Relaxed structures: Cc Cu2SiS3(010) on Pnma GeS(001)

2 cells of Cu2SiS3(010) on 2 of GeS(001), with [101] along [010]; the film is strained by +3.4% and −2.0% in the plane and −1.1% along its normal. The learned potential PET-MAD placed the film on the substrate, for up to three pairs of terminations. DFT then relaxed up to 6 Å on each side of the interface, with the rest of the substrate held and the rest of the film rigid, and the same atoms of each slab alone.

The interface (32 Cu, 40 Ge, 88 S and 16 Si atoms), relaxed in r2SCAN+rVV10:
176
Lattice="7.2042 0 0 0 10.5188 0 0 0 57.6" pbc="T T F"
Ge 2.708 0.469 6.622
Ge 6.31 0.469 6.622
S 0.908 1.477 7.892
S 4.51 1.477 7.892
S 2.705 8.924 7.906
S 6.307 8.924 7.906
Ge 0.899 3.919 8.381
Ge 4.501 3.919 8.381
Ge 0.903 9.251 9.501
Ge 4.505 9.251 9.501
S 2.7 3.632 9.959
S 6.302 3.632 9.959
S 0.902 6.888 10.084
S 4.505 6.888 10.084
Ge 2.708 1.262 10.688
Ge 6.31 1.262 10.688
Ge 2.705 6.58 11.676
Ge 6.307 6.58 11.676
S 0.909 1.608 12.275
S 4.511 1.608 12.275
S 2.702 8.924 12.384
S 6.304 8.924 12.384
Ge 0.9 3.96 12.932
Ge 4.503 3.96 12.932
Ge 0.9 9.219 13.979
Ge 4.503 9.219 13.979
S 2.702 3.664 14.527
S 6.304 3.664 14.527
S 0.9 6.854 14.588
S 4.503 6.854 14.588
Ge 2.702 1.299 15.137
Ge 6.304 1.299 15.137
Ge 2.702 6.559 16.183
Ge 6.304 6.559 16.183
S 0.9 1.595 16.732
S 4.503 1.595 16.732
S 2.702 8.924 16.793
S 6.304 8.924 16.793
Ge 0.9 3.96 17.342
Ge 4.503 3.96 17.342
Ge 0.9 9.219 18.388
Ge 4.503 9.219 18.388
S 2.702 3.664 18.937
S 6.304 3.664 18.937
S 0.9 6.854 18.998
S 4.503 6.854 18.998
Ge 2.702 1.299 19.546
Ge 6.304 1.299 19.546
Ge 2.702 6.559 20.593
Ge 6.304 6.559 20.593
S 0.9 1.595 21.142
S 4.503 1.595 21.142
S 2.702 8.924 21.202
S 6.304 8.924 21.202
Ge 0.9 3.96 21.751
Ge 4.503 3.96 21.751
Ge 0.9 9.219 22.797
Ge 4.503 9.219 22.797
S 2.701 3.679 23.357
S 6.304 3.669 23.367
S 0.891 6.846 23.367
S 4.506 6.846 23.373
Ge 2.7 1.346 24.029
Ge 6.302 1.333 24.065
Ge 2.696 6.501 24.959
Ge 6.302 6.505 24.964
S 2.696 8.906 25.465
S 6.3 8.905 25.511
S 0.92 1.514 25.636
S 4.48 1.513 25.637
Ge 0.908 9.333 27.053
Ge 4.485 9.317 27.056
Ge 0.792 3.029 27.598
Ge 4.61 3.026 27.589
S 0.929 6.863 27.641
S 4.458 6.851 27.631
S 6.3 1.678 28.561
S 2.704 1.784 28.683
Ge 6.295 6.184 28.956
Ge 2.694 6.571 29.207
S 0.991 4.135 30.523
S 0.767 9.293 30.517
S 4.619 9.286 30.465
Cu 6.297 2.825 30.571
Si 2.696 2.873 30.582
S 4.396 4.139 30.574
Si 6.295 8.007 30.72
Cu 2.7 8.264 30.909
S 2.688 1.488 32.219
Cu 0.877 0.113 32.347
Cu 4.444 0.064 32.312
Cu 0.821 5.339 32.408
Cu 4.499 5.378 32.449
S 6.26 1.502 32.476
S 6.289 6.766 32.464
S 2.655 6.729 32.621
Cu 2.655 2.653 34.154
Si 6.413 2.694 34.206
S 4.424 9.343 34.246
S 0.847 4.01 34.277
S 4.566 3.974 34.324
Si 2.809 7.992 34.267
Cu 6.255 8.052 34.301
S 0.972 9.294 34.306
S 6.376 1.349 36.007
S 2.773 6.608 36.007
Si 1.019 0.076 36.097
Cu 4.469 0.074 36.132
S 2.636 1.405 36.09
Cu 0.867 5.333 36.132
Si 4.621 5.335 36.097
S 6.239 6.665 36.09
S 4.471 4.096 37.785
S 0.869 9.355 37.785
Cu 6.259 2.697 37.861
Cu 2.657 7.957 37.861
Cu 2.658 2.697 37.96
S 0.87 4.097 38.037
Cu 6.26 7.956 37.96
S 4.472 9.356 38.037
Cu 0.864 0.069 39.689
Si 4.625 0.078 39.722
S 6.241 1.409 39.734
Si 1.022 5.338 39.722
Cu 4.466 5.328 39.689
S 2.639 6.669 39.734
S 2.771 1.345 39.814
S 6.373 6.604 39.814
S 0.972 3.978 41.481
S 4.575 9.238 41.481
Si 2.82 2.706 41.571
Cu 6.27 2.703 41.606
S 4.437 4.035 41.563
Cu 2.668 7.963 41.606
Si 6.422 7.965 41.571
S 0.835 9.294 41.563
Cu 4.458 0.068 43.334
S 2.67 1.466 43.258
Cu 0.856 5.327 43.334
S 6.272 6.726 43.258
Cu 0.857 0.067 43.434
Cu 4.459 5.326 43.434
S 6.273 1.467 43.51
S 2.671 6.726 43.51
Cu 2.665 2.699 45.163
Si 6.426 2.708 45.196
S 0.838 4.039 45.207
Si 2.824 7.968 45.196
Cu 6.267 7.958 45.163
S 4.44 9.298 45.207
S 4.572 3.975 45.288
S 0.97 9.234 45.288
S 2.639 1.391 47.019
S 6.389 1.352 46.965
S 2.787 6.611 46.965
S 6.241 6.65 47.019
Si 1.017 0.055 47.06
Cu 4.48 0.057 47.136
Cu 0.878 5.317 47.136
Si 4.619 5.314 47.06
S 4.482 4.059 48.726
S 0.88 9.318 48.726
Cu 6.302 2.643 48.896
Cu 2.7 7.903 48.896
Cu 2.753 2.515 49.024
S 0.94 4.053 49.022
Cu 6.355 7.775 49.024
S 4.542 9.312 49.022
Cu 0.888 0.539 50.108
Cu 4.49 5.798 50.108
Si 4.473 0.548 50.152
Si 0.871 5.807 50.152
S 6.199 1.441 50.845
S 2.597 6.7 50.845
S 2.762 1.349 50.982
S 6.364 6.608 50.982

The strained slab of Cc Cu2SiS3(010) alone (32 Cu, 48 S and 16 Si atoms), relaxed in r2SCAN+rVV10:
96
Lattice="7.2042 0 0 0 10.5188 0 0 0 34.56" pbc="T T F"
S 4.531 9.268 6.945
S 0.945 4.011 6.956
S 4.39 4.096 7.078
S 0.774 9.36 7.078
Si 2.661 3.206 7.798
Cu 6.274 3.181 7.791
Cu 2.657 8.441 7.788
Si 6.247 8.473 7.799
S 2.735 1.423 8.896
Cu 0.944 5.18 8.906
S 6.323 6.688 8.895
Cu 4.566 10.424 8.898
Cu 0.873 0.056 9.02
Cu 4.464 5.313 9.018
S 6.263 1.459 9.203
S 2.654 6.72 9.202
Cu 2.643 2.682 10.789
Cu 6.245 7.943 10.791
Si 6.401 2.702 10.886
S 0.819 4.036 10.911
Si 2.797 7.961 10.885
S 4.42 9.296 10.912
S 4.56 3.994 10.962
S 0.957 9.253 10.962
S 6.35 1.357 12.645
S 2.748 6.617 12.645
Si 0.993 0.085 12.734
S 2.611 1.414 12.727
Si 4.595 5.345 12.734
S 6.213 6.674 12.727
Cu 4.443 0.083 12.77
Cu 0.841 5.342 12.77
S 4.445 4.105 14.422
S 0.843 9.364 14.422
Cu 6.234 2.706 14.498
Cu 2.632 7.966 14.498
Cu 2.633 2.706 14.598
Cu 6.235 7.965 14.598
S 0.844 4.106 14.674
S 4.446 9.365 14.674
Cu 0.838 0.078 16.327
Cu 4.44 5.337 16.327
Si 4.599 0.087 16.36
S 6.216 1.418 16.371
Si 0.997 5.347 16.36
S 2.613 6.678 16.371
S 2.746 1.354 16.452
S 6.348 6.613 16.452
S 0.947 3.987 18.118
S 4.549 9.247 18.118
Si 2.794 2.715 18.208
Cu 6.244 2.712 18.243
S 4.412 4.044 18.201
Cu 2.642 7.972 18.243
Si 6.396 7.974 18.208
S 0.81 9.303 18.201
S 2.644 1.475 19.896
S 6.246 6.735 19.896
Cu 4.433 0.077 19.972
Cu 0.831 5.336 19.972
Cu 0.832 0.076 20.072
S 6.247 1.476 20.148
Cu 4.434 5.335 20.072
S 2.645 6.736 20.148
Cu 2.639 2.708 21.8
Si 6.4 2.717 21.833
S 0.812 4.048 21.845
Si 2.798 7.976 21.833
Cu 6.241 7.967 21.8
S 4.415 9.307 21.845
S 4.547 3.984 21.925
S 0.945 9.243 21.925
S 6.364 1.361 23.602
S 2.761 6.62 23.602
Si 0.992 0.064 23.697
S 2.614 1.4 23.657
Si 4.594 5.324 23.697
S 6.216 6.659 23.657
Cu 4.455 0.066 23.774
Cu 0.853 5.326 23.774
S 4.456 4.068 25.363
S 0.854 9.327 25.363
Cu 6.277 2.652 25.533
Cu 2.675 7.912 25.533
Cu 2.727 2.525 25.661
S 0.914 4.062 25.66
Cu 6.329 7.784 25.661
S 4.516 9.321 25.66
Cu 0.863 0.548 26.745
Cu 4.465 5.807 26.745
Si 4.447 0.557 26.79
Si 0.845 5.816 26.79
S 6.173 1.45 27.483
S 2.571 6.709 27.483
S 2.736 1.358 27.619
S 6.338 6.617 27.619
